Relaxed structures: Ibam SiS2(010) on Fm-3m BaO(100)

1 cell of SiS2(010) on 2 of BaO(100), with [100] along [001]; the film is strained by −0.1% and −1.1% in the plane and +1.2% along its normal. The learned potential PET-MAD placed the film on the substrate, for up to three pairs of terminations. DFT then relaxed up to 6 Å on each side of the interface, with the rest of the substrate held and the rest of the film rigid, and the same atoms of each slab alone.

The interface (14 Ba, 14 O, 16 S and 8 Si atoms), relaxed in r2SCAN+rVV10:
52
Lattice="3.9007 3.9007 0 -3.9007 3.9007 0 0 0 50.4" pbc="T T F"
Ba -0.001 3.9 6.722
Ba 3.9 3.9 6.722
O -1.955 5.843 6.86
O 1.946 5.843 6.86
O -0.007 3.905 9.393
O 3.893 3.905 9.393
Ba -1.947 1.954 9.451
Ba 1.953 1.954 9.451
Ba 0 0 12.232
O -1.95 1.95 12.232
O 1.95 1.95 12.232
Ba 0 3.901 12.232
O 0 0 14.99
Ba -1.95 1.95 14.99
Ba 1.95 1.95 14.99
O 0 3.901 14.99
Ba 0 0 17.748
O -1.95 1.95 17.748
O 1.95 1.95 17.748
Ba 0 3.901 17.748
Ba -1.947 1.953 20.531
Ba 1.952 1.952 20.531
O 0.001 0.001 20.6
O 0.005 3.906 20.601
O -1.939 1.964 23.133
O 1.952 1.954 23.132
Ba 0.001 0.001 23.268
Ba 0.005 3.905 23.269
S 3.767 3.785 26.856
S 0.162 4.082 26.855
Si 1.964 3.933 27.987
Si 0.014 5.883 27.987
S 2.119 2.137 29.126
S 1.81 5.729 29.126
S 0.163 0.188 31.668
S -0.141 3.783 31.667
Si 0.009 1.984 32.803
Si -1.939 3.937 32.801
S 1.804 1.831 33.94
S -1.788 2.14 33.936
S 3.759 3.783 36.47
S 0.163 4.089 36.471
Si 1.962 3.937 37.605
Si 0.009 5.885 37.606
S 2.112 2.14 38.74
S 1.804 5.732 38.744
S 0.167 0.191 41.349
S -0.151 3.773 41.348
Si 0.008 1.982 42.493
Si -1.942 3.932 42.492
S -1.777 2.148 43.648
S 1.788 1.812 43.654

The strained slab of Ibam SiS2(010) alone (16 S and 8 Si atoms), relaxed in r2SCAN+rVV10:
24
Lattice="3.9007 3.9007 0 -3.9007 3.9007 0 0 0 30.24" pbc="T T F"
S 3.729 3.762 6.668
S 0.163 4.097 6.675
Si 1.948 3.93 7.829
Si -0.001 5.881 7.83
S 2.108 2.14 8.974
S 1.792 5.723 8.973
S 0.152 0.186 11.586
S -0.152 3.78 11.585
Si -0.002 1.982 12.721
Si -1.949 3.934 12.719
S 1.794 1.828 13.858
S -1.799 2.137 13.854
S 3.749 3.78 16.388
S 0.152 4.086 16.389
Si 1.951 3.934 17.523
Si -0.001 5.883 17.524
S 2.102 2.137 18.658
S 1.794 5.729 18.662
S 0.157 0.188 21.267
S -0.161 3.77 21.266
Si -0.003 1.979 22.411
Si -1.953 3.929 22.41
S 1.777 1.81 23.572
S -1.787 2.145 23.565
